Relaxed structures from a DFT study of MoO2Cl2 adsorbed on bare W(110)

They can include metastable forms and reference structures, such as a clean host or a free molecule. Learned potentials proposed many of the starting structures, and made any amorphous part.

A slab (Cl2MoO2W64), relaxed in r2SCAN+rVV10 with the first 32 atoms held:
69
Lattice="10.9511 0 0 -3.6504 10.3248 0 0 0 28" pbc="T T F"
W 0.913 1.291 5
W 3.65 1.291 5
W 6.388 1.291 5
W 9.126 1.291 5
W 0 3.872 5
W 2.738 3.872 5
W 5.476 3.872 5
W 8.213 3.872 5
W -0.913 6.453 5
W 1.825 6.453 5
W 4.563 6.453 5
W 7.301 6.453 5
W -1.825 9.034 5
W 0.913 9.034 5
W 3.65 9.034 5
W 6.388 9.034 5
W 0 0 7.235
W 2.738 0 7.235
W 5.476 0 7.235
W 8.213 0 7.235
W -0.913 2.581 7.235
W 1.825 2.581 7.235
W 4.563 2.581 7.235
W 7.301 2.581 7.235
W -1.825 5.162 7.235
W 0.913 5.162 7.235
W 3.65 5.162 7.235
W 6.388 5.162 7.235
W -2.738 7.744 7.235
W 0 7.744 7.235
W 2.738 7.744 7.235
W 5.476 7.744 7.235
W 6.375 1.245 9.457
W 0.896 1.308 9.48
W 3.651 1.286 9.479
W 9.117 1.297 9.488
W 0.012 3.882 9.472
W 2.756 3.864 9.478
W 5.468 3.877 9.463
W 8.252 3.899 9.458
W 1.83 6.45 9.481
W 4.577 6.438 9.478
W -0.903 6.463 9.479
W 7.306 6.453 9.479
W -1.829 9.036 9.472
W 0.906 9.021 9.48
W 3.645 9.019 9.472
W 6.367 9.044 9.48
W 7.288 2.59 11.495
W 1.855 2.575 11.628
W 3.679 5.142 11.642
W 0.918 5.152 11.622
W 0.014 7.733 11.632
W 2.749 7.742 11.622
W 5.491 7.718 11.628
W -2.735 7.752 11.62
W -3.633 10.313 11.611
W -0.92 10.319 11.62
W 4.542 2.585 11.707
W -1.821 5.181 11.664
W 6.377 5.181 11.706
W 1.809 10.315 11.664
W -0.839 2.589 11.842
W 4.58 10.253 11.841
Mo 8.052 2.049 13.739
O 8.156 0.193 13.772
O 9.836 2.571 13.772
Cl 5.403 1.565 13.895
Cl 7.628 4.712 13.893

A slab (Cl2MoO2W64), relaxed in r2SCAN+rVV10 with the first 32 atoms held:
69
Lattice="10.9511 0 0 -3.6504 10.3248 0 0 0 28" pbc="T T F"
W 0.913 1.291 5
W 3.65 1.291 5
W 6.388 1.291 5
W 9.126 1.291 5
W 0 3.872 5
W 2.738 3.872 5
W 5.476 3.872 5
W 8.213 3.872 5
W -0.913 6.453 5
W 1.825 6.453 5
W 4.563 6.453 5
W 7.301 6.453 5
W -1.825 9.034 5
W 0.913 9.034 5
W 3.65 9.034 5
W 6.388 9.034 5
W 0 0 7.235
W 2.738 0 7.235
W 5.476 0 7.235
W 8.213 0 7.235
W -0.913 2.581 7.235
W 1.825 2.581 7.235
W 4.563 2.581 7.235
W 7.301 2.581 7.235
W -1.825 5.162 7.235
W 0.913 5.162 7.235
W 3.65 5.162 7.235
W 6.388 5.162 7.235
W -2.738 7.744 7.235
W 0 7.744 7.235
W 2.738 7.744 7.235
W 5.476 7.744 7.235
W 6.368 1.245 9.445
W 0.892 1.31 9.488
W 3.64 1.291 9.474
W 9.119 1.298 9.491
W 0.014 3.883 9.474
W 2.762 3.858 9.486
W 5.471 3.871 9.469
W 8.26 3.904 9.456
W 1.832 6.448 9.48
W 4.577 6.436 9.475
W -0.899 6.469 9.478
W 7.305 6.453 9.479
W -1.834 9.039 9.474
W 0.905 9.026 9.484
W 3.653 9.015 9.461
W 6.364 9.049 9.481
W 7.284 2.572 11.487
W 0.002 0 11.617
W 2.729 -0.001 11.628
W 1.858 2.581 11.633
W 0.917 5.15 11.623
W 3.689 5.146 11.639
W 0.006 7.73 11.633
W 2.751 7.725 11.619
W 5.485 7.73 11.622
W -2.737 7.767 11.614
W 1.79 10.294 11.594
W -1.812 5.186 11.666
W 6.386 5.195 11.696
W 4.565 2.578 11.77
W -0.849 2.602 11.872
W 4.539 10.255 11.857
Mo 7.908 2.151 13.749
O 8.039 0.293 13.761
O 9.742 2.57 13.764
Cl 7.701 4.863 13.87
Cl 5.405 2.158 14.169

A slab (Cl2MoO2W64), relaxed in r2SCAN+rVV10 with the first 32 atoms held:
69
Lattice="10.9511 0 0 -3.6504 10.3248 0 0 0 28" pbc="T T F"
W 0.913 1.291 5
W 3.65 1.291 5
W 6.388 1.291 5
W 9.126 1.291 5
W 0 3.872 5
W 2.738 3.872 5
W 5.476 3.872 5
W 8.213 3.872 5
W -0.913 6.453 5
W 1.825 6.453 5
W 4.563 6.453 5
W 7.301 6.453 5
W -1.825 9.034 5
W 0.913 9.034 5
W 3.65 9.034 5
W 6.388 9.034 5
W 0 0 7.235
W 2.738 0 7.235
W 5.476 0 7.235
W 8.213 0 7.235
W -0.913 2.581 7.235
W 1.825 2.581 7.235
W 4.563 2.581 7.235
W 7.301 2.581 7.235
W -1.825 5.162 7.235
W 0.913 5.162 7.235
W 3.65 5.162 7.235
W 6.388 5.162 7.235
W -2.738 7.744 7.235
W 0 7.744 7.235
W 2.738 7.744 7.235
W 5.476 7.744 7.235
W -0.01 3.839 9.445
W 3.656 9.053 9.449
W 0.915 1.281 9.485
W 3.632 1.298 9.492
W 6.385 1.292 9.468
W 9.126 1.294 9.482
W 2.718 3.862 9.473
W 5.477 3.876 9.469
W 8.198 3.882 9.48
W -0.909 6.457 9.486
W 1.837 6.458 9.494
W 4.561 6.474 9.464
W 7.308 6.454 9.464
W -1.808 9.034 9.48
W 0.933 9.018 9.51
W 6.399 9.039 9.475
W 0.01 0.002 11.634
W 2.739 0.001 11.647
W 8.204 0.011 11.618
W 4.58 2.551 11.602
W 7.286 2.564 11.637
W 10.021 2.574 11.607
W 0.873 5.12 11.589
W 9.044 5.139 11.625
W 3.696 5.152 11.632
W -2.716 7.738 11.626
W 5.498 7.785 11.579
W 1.83 10.323 11.64
W 6.39 5.151 11.693
W -0.054 7.724 11.75
W 1.816 2.603 11.799
W 2.823 7.814 11.871
O 0.43 6.341 13.194
Mo 2.283 5.597 13.665
O 2.757 7.46 13.733
Cl 4.85 5.171 13.939
Cl 1.752 3.216 14.286

A slab (Cl2MoO2W64), relaxed in r2SCAN+rVV10 with the first 32 atoms held:
69
Lattice="10.9511 0 0 -3.6504 10.3248 0 0 0 28" pbc="T T F"
W 0.913 1.291 5
W 3.65 1.291 5
W 6.388 1.291 5
W 9.126 1.291 5
W 0 3.872 5
W 2.738 3.872 5
W 5.476 3.872 5
W 8.213 3.872 5
W -0.913 6.453 5
W 1.825 6.453 5
W 4.563 6.453 5
W 7.301 6.453 5
W -1.825 9.034 5
W 0.913 9.034 5
W 3.65 9.034 5
W 6.388 9.034 5
W 0 0 7.235
W 2.738 0 7.235
W 5.476 0 7.235
W 8.213 0 7.235
W -0.913 2.581 7.235
W 1.825 2.581 7.235
W 4.563 2.581 7.235
W 7.301 2.581 7.235
W -1.825 5.162 7.235
W 0.913 5.162 7.235
W 3.65 5.162 7.235
W 6.388 5.162 7.235
W -2.738 7.744 7.235
W 0 7.744 7.235
W 2.738 7.744 7.235
W 5.476 7.744 7.235
W 6.366 1.258 9.448
W -0.902 6.474 9.448
W 0.889 1.306 9.485
W 3.642 1.29 9.476
W 9.116 1.281 9.48
W -0.017 3.895 9.489
W 2.732 3.872 9.472
W 5.48 3.868 9.473
W 8.225 3.873 9.486
W 4.582 6.444 9.477
W 7.325 6.435 9.492
W 1.839 6.454 9.474
W -1.832 9.047 9.469
W 0.903 9.031 9.474
W 3.649 9.028 9.482
W 6.388 9.03 9.471
W 0 0.006 11.637
W 2.744 0.022 11.64
W 1.807 2.582 11.643
W 4.503 2.602 11.614
W 7.245 2.567 11.596
W 0.943 5.178 11.617
W 3.652 5.159 11.631
W 2.754 7.732 11.625
W 5.479 7.735 11.624
W -2.735 7.79 11.62
W 0.023 7.777 11.598
W 4.609 10.273 11.645
W 5.454 0.014 11.654
W 6.384 5.114 11.766
W -1.774 5.269 11.778
W 10.041 2.553 11.852
Cl 7 0.87 13.601
Mo 8.289 3.788 13.734
O -1.659 5.351 13.719
O 9.722 2.582 13.784
Cl 6.221 4.911 14.322

A slab (Cl2MoO2W64), relaxed in rev-vdW-DF2 with the first 32 atoms held:
69
Lattice="10.9873 0 0 -3.6624 10.3589 0 0 0 28.0924" pbc="T T F"
W 0.916 1.295 5.016
W 3.662 1.295 5.016
W 6.409 1.295 5.016
W 9.156 1.295 5.016
W 0 3.885 5.016
W 2.747 3.885 5.016
W 5.494 3.885 5.016
W 8.24 3.885 5.016
W -0.916 6.474 5.016
W 1.831 6.474 5.016
W 4.578 6.474 5.016
W 7.325 6.474 5.016
W -1.831 9.064 5.016
W 0.916 9.064 5.016
W 3.662 9.064 5.016
W 6.409 9.064 5.016
W 0 0 7.259
W 2.747 0 7.259
W 5.494 0 7.259
W 8.24 0 7.259
W -0.916 2.59 7.259
W 1.831 2.59 7.259
W 4.578 2.59 7.259
W 7.325 2.59 7.259
W -1.831 5.179 7.259
W 0.916 5.179 7.259
W 3.662 5.179 7.259
W 6.409 5.179 7.259
W -2.747 7.77 7.259
W 0 7.77 7.259
W 2.747 7.77 7.259
W 5.494 7.77 7.259
W 0.908 1.27 9.493
W 3.63 1.27 9.493
W 6.411 1.29 9.485
W 9.151 1.299 9.491
W 0.014 3.886 9.519
W 2.756 3.881 9.524
W 5.518 3.929 9.464
W 8.242 3.893 9.506
W -0.908 6.474 9.505
W 1.846 6.458 9.535
W 4.583 6.481 9.509
W 7.341 6.479 9.515
W -1.822 9.05 9.517
W 0.907 9.065 9.518
W 3.651 9.063 9.499
W 6.405 9.06 9.516
W 4.691 2.577 11.588
W 5.491 7.772 11.647
W 7.284 10.347 11.638
W 8.227 0.007 11.667
W 1.735 2.553 11.728
W 7.365 2.571 11.675
W 10.035 2.576 11.663
W -1.812 5.18 11.676
W 0.876 5.204 11.728
W 6.422 5.159 11.703
W -2.726 7.777 11.668
W 0.007 7.779 11.682
W 2.753 7.79 11.674
W 1.859 10.347 11.688
W 2.765 0.03 11.792
W 3.674 5.204 11.787
O 2.147 4.231 13.056
O 2.293 1.31 13.351
Mo 3.598 2.831 13.684
Cl 4.936 5.073 14.002
Cl 4.866 1.63 15.189

A slab (Cl2MoO2W64), relaxed in vdW-DF2 with the first 32 atoms held:
69
Lattice="11.2424 0 0 -3.7475 10.5994 0 0 0 28.7448" pbc="T T F"
W 0.937 1.325 5.133
W 3.747 1.325 5.133
W 6.558 1.325 5.133
W 9.369 1.325 5.133
W 0 3.975 5.133
W 2.811 3.975 5.133
W 5.622 3.975 5.133
W 8.431 3.975 5.133
W -0.937 6.625 5.133
W 1.873 6.625 5.133
W 4.684 6.625 5.133
W 7.495 6.625 5.133
W -1.874 9.274 5.133
W 0.937 9.274 5.133
W 3.747 9.274 5.133
W 6.558 9.274 5.133
W 0 0 7.428
W 2.811 0 7.428
W 5.622 0 7.428
W 8.431 0 7.428
W -0.937 2.65 7.428
W 1.873 2.65 7.428
W 4.684 2.65 7.428
W 7.495 2.65 7.428
W -1.874 5.299 7.428
W 0.937 5.299 7.428
W 3.747 5.299 7.428
W 6.558 5.299 7.428
W -2.811 7.95 7.428
W 0 7.95 7.428
W 2.811 7.95 7.428
W 5.622 7.95 7.428
W 0.929 1.291 9.709
W 3.716 1.307 9.735
W 6.552 1.325 9.713
W 9.361 1.329 9.713
W 0.017 3.974 9.739
W 5.637 4.016 9.691
W 8.44 3.978 9.72
W -0.926 6.623 9.725
W 4.682 6.632 9.735
W 7.509 6.628 9.737
W -1.863 9.257 9.738
W 0.925 9.277 9.741
W 3.736 9.277 9.725
W 6.549 9.268 9.739
W 2.824 3.97 9.757
W 1.893 6.606 9.765
W 8.417 0.008 11.942
W 7.537 2.647 11.947
W 10.263 2.629 11.927
W 4.812 2.664 11.918
W -1.835 5.302 11.947
W 6.592 5.308 11.92
W -2.783 7.96 11.941
W 2.821 7.976 11.949
W 5.624 7.951 11.925
W 7.438 10.575 11.904
W 1.756 2.592 11.983
W 0.886 5.336 11.997
W 0.006 7.963 11.958
W 1.896 10.59 11.957
W 2.83 0.013 12.077
W 3.802 5.352 12.111
O 2.117 4.288 13.317
O 2.345 1.302 13.641
Mo 3.61 2.906 14.043
Cl 4.604 5.217 14.631
Cl 4.878 1.703 15.619

A slab (Cl2MoO2W64), relaxed in rev-vdW-DF2 with the first 32 atoms held:
69
Lattice="10.9873 0 0 -3.6624 10.3589 0 0 0 28.0924" pbc="T T F"
W 0.916 1.295 5.016
W 3.662 1.295 5.016
W 6.409 1.295 5.016
W 9.156 1.295 5.016
W 0 3.885 5.016
W 2.747 3.885 5.016
W 5.494 3.885 5.016
W 8.24 3.885 5.016
W -0.916 6.474 5.016
W 1.831 6.474 5.016
W 4.578 6.474 5.016
W 7.325 6.474 5.016
W -1.831 9.064 5.016
W 0.916 9.064 5.016
W 3.662 9.064 5.016
W 6.409 9.064 5.016
W 0 0 7.259
W 2.747 0 7.259
W 5.494 0 7.259
W 8.24 0 7.259
W -0.916 2.59 7.259
W 1.831 2.59 7.259
W 4.578 2.59 7.259
W 7.325 2.59 7.259
W -1.831 5.179 7.259
W 0.916 5.179 7.259
W 3.662 5.179 7.259
W 6.409 5.179 7.259
W -2.747 7.77 7.259
W 0 7.77 7.259
W 2.747 7.77 7.259
W 5.494 7.77 7.259
W 0.89 1.312 9.513
W 3.654 1.295 9.504
W 6.386 1.261 9.473
W 9.146 1.287 9.508
W -0.02 3.908 9.517
W 2.741 3.885 9.501
W 5.499 3.881 9.501
W 8.251 3.887 9.513
W -0.903 6.497 9.476
W 1.846 6.476 9.502
W 4.599 6.465 9.506
W 7.349 6.455 9.521
W -1.839 9.078 9.498
W 0.904 9.061 9.502
W 3.661 9.058 9.511
W 6.408 9.06 9.501
W 4.516 2.608 11.647
W 7.264 2.568 11.628
W 0.024 7.804 11.635
W -0.002 0.005 11.669
W 2.75 0.023 11.673
W 5.469 0.016 11.687
W 1.811 2.593 11.676
W 0.949 5.198 11.651
W 3.664 5.175 11.663
W -2.742 7.819 11.652
W 2.761 7.756 11.658
W 5.498 7.758 11.659
W 4.629 10.303 11.68
W 6.407 5.129 11.795
W -1.777 5.291 11.806
W 10.069 2.563 11.873
Cl 7.027 0.845 13.645
O 9.749 2.586 13.822
Mo 8.314 3.795 13.773
O -1.669 5.372 13.755
Cl 6.236 4.919 14.348

A slab (Cl2MoO2W64), relaxed in vdW-DF2 with the first 32 atoms held:
69
Lattice="11.2424 0 0 -3.7475 10.5994 0 0 0 28.7448" pbc="T T F"
W 0.937 1.325 5.133
W 3.747 1.325 5.133
W 6.558 1.325 5.133
W 9.369 1.325 5.133
W 0 3.975 5.133
W 2.811 3.975 5.133
W 5.622 3.975 5.133
W 8.431 3.975 5.133
W -0.937 6.625 5.133
W 1.873 6.625 5.133
W 4.684 6.625 5.133
W 7.495 6.625 5.133
W -1.874 9.274 5.133
W 0.937 9.274 5.133
W 3.747 9.274 5.133
W 6.558 9.274 5.133
W 0 0 7.428
W 2.811 0 7.428
W 5.622 0 7.428
W 8.431 0 7.428
W -0.937 2.65 7.428
W 1.873 2.65 7.428
W 4.684 2.65 7.428
W 7.495 2.65 7.428
W -1.874 5.299 7.428
W 0.937 5.299 7.428
W 3.747 5.299 7.428
W 6.558 5.299 7.428
W -2.811 7.95 7.428
W 0 7.95 7.428
W 2.811 7.95 7.428
W 5.622 7.95 7.428
W 0.91 1.344 9.738
W 3.741 1.324 9.727
W 6.535 1.289 9.699
W 9.361 1.312 9.733
W -0.023 3.999 9.744
W 2.806 3.973 9.722
W 5.626 3.973 9.723
W -0.926 6.647 9.699
W 1.888 6.626 9.725
W 4.706 6.615 9.728
W 7.521 6.6 9.749
W -1.882 9.288 9.72
W 0.926 9.273 9.728
W 3.746 9.27 9.736
W 6.556 9.272 9.721
W 8.445 3.972 9.752
W 2.818 0.019 11.946
W 11.238 0.007 11.941
W 1.859 2.651 11.949
W 4.635 2.665 11.918
W 7.447 2.65 11.899
W 0.967 5.319 11.919
W 3.751 5.289 11.932
W 2.818 7.927 11.926
W 5.624 7.94 11.929
W -2.805 8.002 11.923
W 0.024 7.984 11.909
W 5.59 0.021 11.966
W 4.735 10.539 11.96
W 6.536 5.256 12.064
W -1.812 5.43 12.107
W -0.918 2.604 12.171
Cl 7.193 0.712 14.068
O 9.987 2.644 14.15
Mo 8.515 3.856 14.121
O -1.733 5.48 14.087
Cl 6.383 4.931 14.772
